Relaxed surfaces of NTi2C2Ta (P63/mmc)

Miller indices refer to the conventional cell with roughly a = 3.0 Å, c = 15.3 Å. A slab's termination, or an adsorbate's site, needn't be the most stable one. Unless it was free, the lattice is the bulk crystal's, which may come from another functional.

A (10-10) slab (16 C, 8 N, 8 Ta and 16 Ti atoms), relaxed in r2SCAN:
48
Lattice="3.0608 0 0 0 15.1392 0 0 0 28.1537" pbc="T T F"
Ta 0 11.354 7.713
C 1.53 9.947 8.317
C 1.53 12.762 8.317
Ti 0 8.864 9.357
Ti 0 13.845 9.357
Ta 1.53 11.354 10.149
N 1.53 7.613 10.189
N 1.53 15.096 10.189
C 0 10.005 11.037
C 0 12.704 11.037
Ti 0 1.126 11.118
Ti 0 6.444 11.118
C 1.53 2.402 11.768
C 1.53 5.167 11.768
Ti 1.53 8.882 11.93
Ti 1.53 13.826 11.93
Ta 0 3.785 12.576
N 0 0.002 12.755
N 0 7.567 12.755
Ta 0 11.354 12.826
Ti 1.53 1.283 13.641
Ti 1.53 6.287 13.641
C 1.53 10.021 13.716
C 1.53 12.687 13.716
C 0 2.452 14.438
C 0 5.118 14.438
Ti 0 8.852 14.513
Ti 0 13.856 14.513
Ta 1.53 3.785 15.327
N 1.53 7.572 15.399
N 1.53 15.137 15.399
Ta 1.53 11.354 15.578
Ti 0 1.313 16.224
Ti 0 6.257 16.224
C 0 9.972 16.386
C 0 12.737 16.386
Ti 1.53 8.695 17.036
Ti 1.53 14.013 17.036
C 1.53 2.435 17.116
C 1.53 5.135 17.116
N 0 0.043 17.965
Ta 0 3.785 18.005
N 0 7.526 17.965
Ti 1.53 1.295 18.797
Ti 1.53 6.275 18.797
C 0 2.377 19.836
C 0 5.192 19.836
Ta 1.53 3.785 20.44

A (10-11) slab (16 C, 8 N, 8 Ta and 16 Ti atoms), relaxed in r2SCAN with the first 22 atoms held:
48
Lattice="3.0608 0 0 1.5304 15.3695 0 0 0 28.156" pbc="T T F"
C 3.061 1.171 11.768
C 3.061 3.847 12.237
C 1.53 8.779 12.203
N 3.061 13.998 12.22
C 1.53 11.456 12.672
Ta 1.53 2.357 12.873
Ti 3.061 7.502 12.877
Ti 1.53 15.11 13.312
N 1.53 6.085 13.526
Ti 3.061 12.429 13.739
Ti 3.061 4.668 14.175
Ta 1.53 9.813 14.178
C 1.53 0.714 14.379
C 1.53 3.39 14.848
C 3.061 8.322 14.814
N 1.53 13.541 14.831
C 3.061 10.998 15.283
Ta 3.061 1.899 15.484
Ti 1.53 7.044 15.488
Ti 3.061 14.653 15.923
N 3.061 5.627 16.137
Ti 1.53 11.972 16.35
C 1.53 12.228 7.705
Ti 3.061 13.221 8.552
Ta 1.53 10.713 9.029
C 3.061 9.168 9.501
N 1.53 14.438 9.727
C 3.061 11.865 10.087
Ti 1.53 7.948 10.337
Ti 1.53 0.025 10.808
N 3.061 6.519 10.976
Ti 1.53 12.868 11.142
Ta 3.061 10.263 11.589
Ti 1.53 5.222 11.731
Ta 3.061 9.223 16.728
Ti 1.53 4.211 16.754
C 3.061 0.25 16.995
N 3.061 13.084 17.392
C 3.061 2.946 17.457
C 1.53 7.944 17.487
Ti 3.061 6.486 17.94
Ta 1.53 1.441 18.094
Ti 1.53 14.199 18.439
N 1.53 5.192 18.675
Ti 3.061 3.794 19.289
C 3.061 15.108 19.647
C 1.53 2.533 20.126
Ta 3.061 1.036 20.477

A (20-21) slab (32 C, 16 N, 16 Ta and 32 Ti atoms), relaxed in r2SCAN with the first 52 atoms held:
96
Lattice="3.0608 0 0 1.5304 30.3941 0 0 0 29.085" pbc="T T F"
Ti 1.53 0.739 11.735
Ta 3.061 10.849 11.733
Ti 1.53 23.516 11.955
N 3.061 14.619 12.063
Ti 1.53 5.722 12.171
Ta 3.061 18.389 12.393
Ti 1.53 28.499 12.391
C 1.53 9.418 12.494
C 3.061 1.801 12.714
C 1.53 12.125 12.731
N 3.061 22.16 12.723
C 3.061 4.507 12.951
Ti 1.53 15.821 13.055
Ta 3.061 25.93 13.053
Ti 3.061 8.203 13.275
N 3.061 29.701 13.383
Ti 1.53 20.804 13.491
Ta 1.53 3.077 13.713
Ti 3.061 13.186 13.711
C 1.53 24.5 13.815
N 1.53 6.847 14.043
C 3.061 16.882 14.035
C 1.53 27.206 14.052
C 3.061 19.589 14.272
Ti 3.061 0.508 14.375
Ta 1.53 10.618 14.373
Ti 3.061 23.285 14.595
N 1.53 14.388 14.703
Ti 3.061 5.491 14.811
Ta 1.53 18.158 15.033
Ti 3.061 28.268 15.031
C 3.061 9.187 15.135
C 1.53 1.569 15.355
C 3.061 11.894 15.372
N 1.53 21.929 15.363
C 1.53 4.276 15.592
Ti 3.061 15.59 15.695
Ta 1.53 25.699 15.694
Ti 1.53 7.972 15.916
N 1.53 29.469 16.024
Ti 3.061 20.573 16.132
Ta 3.061 2.846 16.354
Ti 1.53 12.955 16.352
C 3.061 24.269 16.455
N 3.061 6.616 16.684
C 1.53 16.651 16.675
C 3.061 26.975 16.692
C 1.53 19.358 16.912
Ti 1.53 0.277 17.016
Ta 3.061 10.386 17.014
Ti 1.53 23.053 17.236
N 3.061 14.157 17.344
C 1.53 12.466 7.704
Ta 3.061 26.381 7.999
Ti 3.061 13.532 8.469
C 1.53 24.914 8.473
C 1.53 27.741 8.717
Ta 1.53 11.073 9.154
Ti 3.061 23.734 9.409
N 1.53 14.838 9.533
C 3.061 9.574 9.758
Ti 3.061 28.756 9.836
C 3.061 12.316 10.111
N 1.53 22.389 10.151
Ta 1.53 26.172 10.409
Ti 3.061 15.884 10.532
Ti 1.53 8.422 10.696
N 1.53 29.989 10.753
Ti 3.061 21.14 11.004
Ti 1.53 13.398 11.085
C 3.061 24.73 11.169
N 3.061 7.023 11.399
C 1.53 17.099 11.381
C 3.061 27.461 11.401
C 1.53 19.832 11.606
Ti 1.53 5.268 17.422
Ti 1.53 28.165 17.532
Ta 3.061 17.93 17.679
C 1.53 9.097 17.836
C 3.061 1.333 17.998
N 3.061 21.751 17.997
C 3.061 4.065 18.228
Ti 1.53 15.357 18.25
Ti 3.061 7.666 18.404
N 3.061 29.241 18.592
Ti 1.53 20.374 18.682
Ta 1.53 2.623 18.99
N 1.53 6.425 19.241
C 3.061 16.372 19.374
Ti 3.061 0.049 19.558
C 3.061 19.191 19.615
Ti 3.061 5.076 19.977
Ta 1.53 17.731 20.094
C 1.53 1.056 20.685
C 1.53 3.889 20.916
Ta 3.061 2.424 21.396

A (10-12) slab (20 C, 10 N, 10 Ta and 20 Ti atoms), relaxed in r2SCAN:
60
Lattice="3.0608 0 0 0 16.0406 0 0 0 27.4089" pbc="T T F"
Ta 0 10.515 7.599
C 1.53 9.006 7.747
Ti 0 15.792 7.774
Ti 0 7.669 8.402
C 1.53 0.755 8.594
C 1.53 11.661 8.606
N 1.53 6.216 8.797
N 0 14.33 8.881
Ti 0 4.828 9.312
C 1.53 3.405 9.531
Ti 0 12.499 9.8
Ta 0 1.86 9.857
Ta 1.53 9.81 9.946
Ti 1.53 15.12 10.082
C 0 8.233 10.347
Ti 1.53 6.893 10.848
N 0 5.374 11.219
C 0 10.826 11.202
N 1.53 13.397 11.218
C 0 16.009 11.203
Ti 1.53 3.863 11.656
C 0 2.506 12.024
Ta 1.53 0.957 12.425
Ti 1.53 11.644 12.39
Ta 0 8.961 12.453
Ti 0 14.313 12.499
C 1.53 7.389 12.867
Ti 0 6.015 13.314
N 1.53 4.516 13.704
C 1.53 9.952 13.716
N 0 12.536 13.704
C 1.53 15.121 13.693
Ti 0 3.017 14.095
C 1.53 1.643 14.542
Ti 0 10.759 14.909
Ta 0 0.071 14.956
Ta 1.53 8.075 14.984
Ti 1.53 13.429 15.019
C 0 6.526 15.385
Ti 1.53 5.169 15.753
N 0 3.658 16.19
C 0 9.063 16.206
N 1.53 11.676 16.191
C 0 14.247 16.207
Ti 1.53 2.139 16.561
C 0 0.799 17.062
Ti 1.53 9.953 17.327
Ta 1.53 15.263 17.463
Ta 0 7.172 17.552
Ti 0 12.574 17.609
C 1.53 5.627 17.878
Ti 0 4.204 18.097
N 0 10.743 18.528
N 1.53 2.816 18.612
C 1.53 8.277 18.815
C 1.53 13.411 18.803
Ti 0 1.363 19.007
Ti 0 9.28 19.634
C 1.53 0.026 19.662
Ta 0 14.558 19.81
